Relaxed structures: Pmn21 Cu2MgSiS4(110) on P-3m1 La2O3(0001)

2 cells of Cu2MgSiS4(110) on 9 of La2O3(0001), with [1-1-1] along [11-20]; the film is strained by +3.5% and −4.3% in the plane and +0.1% along its normal. The learned potential PET-MAD placed the film on the substrate, for up to three pairs of terminations. DFT then relaxed up to 6 Å on each side of the interface, with the rest of the substrate held and the rest of the film rigid, and the same atoms of each slab alone.

The interface (32 Cu, 54 La, 16 Mg, 81 O, 64 S and 16 Si atoms), relaxed in r2SCAN+rVV10:
263
Lattice="11.7723 0 0 -5.8861 10.1951 0 0 0 50.4" pbc="T T F"
O -0.001 2.262 6.728
O 3.923 2.262 6.728
O 7.847 2.262 6.728
O -1.963 5.66 6.728
O 1.961 5.66 6.728
O 5.885 5.66 6.728
O -3.925 9.059 6.728
O -0.001 9.059 6.728
O 3.923 9.059 6.728
La 1.959 1.127 7.356
La 5.883 1.127 7.356
La 9.807 1.127 7.356
La -0.003 4.525 7.356
La 3.921 4.525 7.356
La 7.845 4.525 7.356
La -1.965 7.924 7.356
La 1.959 7.924 7.356
La 5.883 7.924 7.356
O 0.003 0.007 8.891
O 3.927 0.007 8.891
O 7.851 0.007 8.891
O -1.959 3.405 8.891
O 1.965 3.405 8.891
O 5.889 3.405 8.891
O -3.921 6.803 8.891
O 0.003 6.803 8.891
O 3.927 6.803 8.891
La -0.003 2.263 10.385
La 3.921 2.263 10.385
La 7.846 2.263 10.385
La -1.965 5.662 10.385
La 1.959 5.662 10.385
La 5.883 5.662 10.385
La -3.927 9.06 10.385
La -0.003 9.06 10.385
La 3.921 9.06 10.385
O 1.964 1.134 11.058
O 5.888 1.134 11.058
O 9.812 1.134 11.058
O 0.002 4.532 11.058
O 3.926 4.532 11.058
O 7.85 4.532 11.058
O -1.96 7.931 11.058
O 1.964 7.931 11.058
O 5.888 7.931 11.058
O 0 2.266 12.824
O 3.924 2.266 12.824
O 7.848 2.266 12.824
O -1.962 5.664 12.824
O 1.962 5.664 12.824
O 5.886 5.664 12.824
O -3.924 9.062 12.824
O 0 9.062 12.824
O 3.924 9.062 12.824
La 1.962 1.133 13.482
La 5.886 1.133 13.482
La 9.81 1.133 13.482
La 0 4.531 13.482
La 3.924 4.531 13.482
La 7.848 4.531 13.482
La -1.962 7.929 13.482
La 1.962 7.929 13.482
La 5.886 7.929 13.482
O 0 0 14.973
O 3.924 0 14.973
O 7.848 0 14.973
O -1.962 3.398 14.973
O 1.962 3.398 14.973
O 5.886 3.398 14.973
O -3.924 6.797 14.973
O 0 6.797 14.973
O 3.924 6.797 14.973
La 0 2.266 16.464
La 3.924 2.266 16.464
La 7.848 2.266 16.464
La -1.962 5.664 16.464
La 1.962 5.664 16.464
La 5.886 5.664 16.464
La -3.924 9.062 16.464
La 0 9.062 16.464
La 3.924 9.062 16.464
O 1.962 1.133 17.122
O 5.886 1.133 17.122
O 9.81 1.133 17.122
O 0 4.531 17.122
O 3.924 4.531 17.122
O 7.848 4.531 17.122
O -1.962 7.929 17.122
O 1.962 7.929 17.122
O 5.886 7.929 17.122
O 1.966 5.701 18.846
O 3.897 9.036 18.85
O 0.022 9.053 18.842
O 7.83 2.257 18.925
O 5.895 5.651 18.903
O 3.912 2.238 18.957
O 0.012 2.26 18.985
O -1.965 5.673 18.968
O -3.907 9.089 18.999
La 5.857 7.927 19.55
La 5.897 1.085 19.568
La 9.788 1.092 19.579
La 1.955 1.157 19.597
La 3.903 4.543 19.555
La 7.841 4.518 19.585
La 0.043 4.566 19.587
La 1.949 7.935 19.573
La -1.896 7.95 19.568
O 9.781 3.335 21.032
O 2.023 3.746 20.985
O 5.59 9.975 21.032
O -1.702 10.076 21.044
O 5.776 3.379 21.094
O 7.754 6.827 21.071
O 0.131 6.881 21.073
O 1.986 10.071 21.128
O 3.971 6.757 21.219
O 1.891 1.186 22.185
La -3.853 9.036 22.33
La 3.998 2.178 22.397
La -0.127 2.315 22.462
La -2.033 5.675 22.521
La 7.819 2.268 22.642
La 1.926 5.6 22.628
La 5.857 5.676 22.602
La 3.952 9.114 22.624
La 0.007 9.034 22.737
O -0.099 4.548 22.963
O 7.789 4.551 23.002
O 9.781 1.188 23.123
O -1.989 7.893 23.066
O 5.892 1.121 23.185
O 3.884 4.303 23.401
O 6.094 8.014 23.39
O 2.009 7.854 23.5
S 2.238 0.194 25.184
Mg 3.86 4.06 25.325
Cu 2.534 7.802 25.329
Mg 6.404 8.204 25.313
S 1.458 4.116 25.608
S 5.407 5.844 25.586
S 4.277 9.323 25.657
Cu 1.096 1.935 25.947
S -0.544 9.026 26.157
S 8.247 3.778 26.308
Si 3.818 0.235 26.643
S 4.817 2.155 26.577
Cu 7.017 2.026 26.84
Cu -1.507 7.194 26.846
Si 6.975 5.344 26.906
S -3.726 7.192 26.875
S 2.353 6.932 27.355
Si 10.134 0.016 27.547
S -0.567 1.854 27.466
Si 1.343 5.063 27.508
S 8.055 0.379 27.939
S -0.717 5.433 27.895
Cu 0.913 8.647 27.924
Cu -1.995 3.567 27.979
S 2.991 0.038 28.63
Cu 4.565 3.252 28.581
Cu -4.314 8.457 28.701
S 5.918 5.068 28.754
S 2.338 3.885 29.008
S 5.223 8.954 29.007
Mg 4.117 6.76 29.082
Mg 1.209 1.689 29.154
Mg 7.676 1.401 30.108
S 9.005 3.428 30.137
Mg -1.149 6.474 30.073
S 0.17 8.512 30.119
S 5.353 2.027 30.441
Cu 7.393 5.038 30.435
S -3.476 7.125 30.441
Cu -1.436 10.136 30.435
Cu 2.033 4.723 31.112
Cu 4.976 9.821 31.112
S 0.098 1.64 31.346
S 3.042 6.737 31.346
Si -1.277 3.251 31.662
S -0.144 5.041 31.724
Si 1.666 8.349 31.662
S 2.799 10.138 31.724
S 6.111 4.827 32.305
S -2.718 9.924 32.305
Si 5.129 2.946 32.352
Si -3.7 8.043 32.352
S 3.048 3.345 32.671
S 5.991 8.442 32.671
Cu 1.796 1.467 32.901
Cu 4.739 6.565 32.901
Cu 8.201 1.186 33.584
S 9.581 2.979 33.57
Cu -0.629 6.284 33.584
S 0.751 8.076 33.57
S 6.007 1.721 33.881
S -2.822 6.819 33.881
Mg 7.827 4.664 34.001
Mg -1.002 9.762 34.001
Mg 2.577 4.319 34.887
Mg 5.52 9.416 34.887
S 0.926 1.288 35.009
S 3.869 6.385 35.009
Cu -0.673 2.898 35.305
S 0.231 4.985 35.311
Cu 2.27 7.996 35.305
S 3.174 10.082 35.311
Cu 5.739 2.583 35.982
Cu -3.09 7.681 35.982
S 6.748 4.597 36.216
S -2.081 9.695 36.216
Si 2.429 1.111 36.532
Si 5.372 6.209 36.532
S 3.563 2.901 36.594
S 6.506 7.998 36.594
Si 8.835 0.806 37.222
S 9.817 2.687 37.175
Si 0.006 5.903 37.222
S 0.988 7.784 37.175
S 6.755 1.205 37.541
S -2.074 6.302 37.541
Cu 8.445 4.425 37.771
Cu -0.384 9.523 37.771
S 1.515 0.839 38.44
S 4.458 5.936 38.44
Cu 3.078 4.144 38.454
Cu 6.021 9.242 38.454
Mg -0.222 2.522 38.831
S 0.888 4.681 38.751
Mg 2.721 7.619 38.831
S 3.831 9.778 38.751
Mg 6.213 2.186 39.736
Mg -2.616 7.283 39.736
S 7.522 4.265 39.854
S -1.307 9.363 39.854
Cu 3.024 0.808 40.231
S 3.893 2.914 40.246
Cu 5.967 5.905 40.231
S 6.836 8.012 40.246
Cu 9.489 0.233 40.925
Cu 0.66 5.33 40.925
S 10.339 2.39 40.964
S 1.51 7.488 40.964
S 7.256 0.727 41.413
Si 9.048 4.033 41.376
S -1.573 5.825 41.413
Si 0.219 9.13 41.376
Cu 0.505 2.613 41.95
Cu 3.448 7.711 41.95
S 1.654 0.676 42.073
S 4.597 5.774 42.073
Si 3.609 3.875 42.176
Si 6.552 8.973 42.176
S 1.629 4.323 42.703
S 4.572 9.42 42.703
Cu 6.507 2.298 42.789
Cu -2.322 7.396 42.789
Mg 3.866 0.584 42.987
Mg 6.809 5.682 42.987
S 8.185 3.743 43.288
S -0.644 8.84 43.288
S 4.545 2.748 43.739
S -4.284 7.846 43.739

The strained slab of Pmn21 Cu2MgSiS4(110) alone (32 Cu, 16 Mg, 64 S and 16 Si atoms), relaxed in r2SCAN+rVV10:
128
Lattice="11.7723 0 0 -5.8861 10.1951 0 0 0 32" pbc="T T F"
S 2.54 0.489 6.692
S 5.484 5.588 6.692
S 1.588 4.157 7.133
S 4.531 9.254 7.133
Mg 3.945 3.921 7.429
Mg -4.884 9.017 7.428
Cu 1.163 1.988 7.611
Cu 4.107 7.085 7.612
S 8.305 3.857 7.779
S -0.525 8.955 7.778
Si 3.966 0.246 8.276
Si 6.91 5.343 8.277
S 5.102 2.06 8.377
S -3.726 7.157 8.379
Cu 7.33 2.031 8.462
Cu -1.498 7.129 8.462
S -0.554 1.845 9.007
Si 1.408 5.049 9.046
S 2.389 6.942 9.007
Si 4.351 10.146 9.046
S 8.171 0.267 9.457
Cu 9.711 3.538 9.526
S -0.658 5.364 9.457
Cu 0.881 8.636 9.525
S 2.99 0.024 10.202
Cu 4.567 3.313 10.225
S 5.933 5.121 10.202
Cu -4.262 8.411 10.226
S 2.356 3.847 10.575
S 5.299 8.944 10.575
Mg 1.207 1.672 10.705
Mg 4.15 6.77 10.705
Mg 7.694 1.355 11.6
Mg -1.135 6.452 11.6
S 8.997 3.407 11.692
S 0.168 8.505 11.691
S 5.359 2.021 11.996
Cu 7.398 5.032 11.989
S -3.47 7.118 11.996
Cu -1.431 10.13 11.989
Cu 2.038 4.717 12.667
Cu 4.981 9.815 12.667
S 0.104 1.633 12.901
S 3.047 6.731 12.901
Si -1.272 3.245 13.216
Si 1.671 8.342 13.216
S -0.138 5.035 13.279
S 2.805 10.132 13.279
Si 5.135 2.939 13.906
S 6.116 4.821 13.86
Si -3.695 8.037 13.906
S -2.713 9.918 13.86
S 3.054 3.339 14.225
S 5.997 8.436 14.225
Cu 1.801 1.461 14.455
Cu 4.745 6.559 14.455
Cu 8.206 1.18 15.138
S 9.586 2.972 15.125
Cu -0.623 6.278 15.138
S 0.757 8.07 15.125
S 6.013 1.715 15.435
S -2.816 6.812 15.435
Mg 7.833 4.658 15.556
Mg -0.996 9.755 15.556
Mg 2.583 4.312 16.442
Mg 5.525 9.41 16.442
S 0.932 1.281 16.563
S 3.875 6.379 16.563
Cu -0.667 2.892 16.859
S 0.236 4.978 16.866
Cu 2.276 7.99 16.859
S 3.179 10.076 16.866
Cu 5.745 2.577 17.537
Cu -3.084 7.675 17.537
S 6.754 4.591 17.771
S -2.075 9.689 17.771
Si 2.435 1.105 18.086
S 3.568 2.894 18.149
Si 5.378 6.202 18.086
S 6.512 7.992 18.149
S 9.823 2.68 18.73
S 0.994 7.778 18.73
Si 8.841 0.799 18.776
Si 0.012 5.897 18.776
S 6.761 1.199 19.095
S -2.069 6.296 19.095
Cu 8.451 4.419 19.325
Cu -0.378 9.516 19.325
S 1.52 0.833 19.995
Cu 3.084 4.138 20.008
S 4.463 5.93 19.995
Cu 6.027 9.235 20.008
S 0.893 4.675 20.305
S 3.836 9.772 20.305
Mg -0.217 2.516 20.386
Mg 2.726 7.613 20.386
Mg 6.219 2.179 21.291
Mg -2.61 7.277 21.291
S 7.528 4.259 21.408
S -1.302 9.357 21.408
Cu 3.029 0.801 21.785
S 3.898 2.908 21.8
Cu 5.972 5.899 21.785
S 6.841 8.006 21.8
Cu 9.495 0.227 22.48
S 10.345 2.384 22.518
Cu 0.665 5.324 22.48
S 1.516 7.482 22.518
Si 9.054 4.027 22.93
Si 0.225 9.124 22.93
S 7.262 0.721 22.968
S -1.567 5.819 22.968
Cu 0.511 2.607 23.505
Cu 3.454 7.705 23.505
S 1.66 0.67 23.628
S 4.603 5.767 23.628
Si 3.615 3.869 23.731
Si 6.558 8.967 23.731
Cu 6.513 2.292 24.344
S 1.635 4.316 24.258
Cu -2.316 7.39 24.344
S 4.578 9.414 24.258
Mg 3.871 0.578 24.541
Mg 6.814 5.676 24.541
S 8.191 3.736 24.842
S -0.638 8.834 24.842
S 4.551 2.742 25.294
S -4.279 7.839 25.294
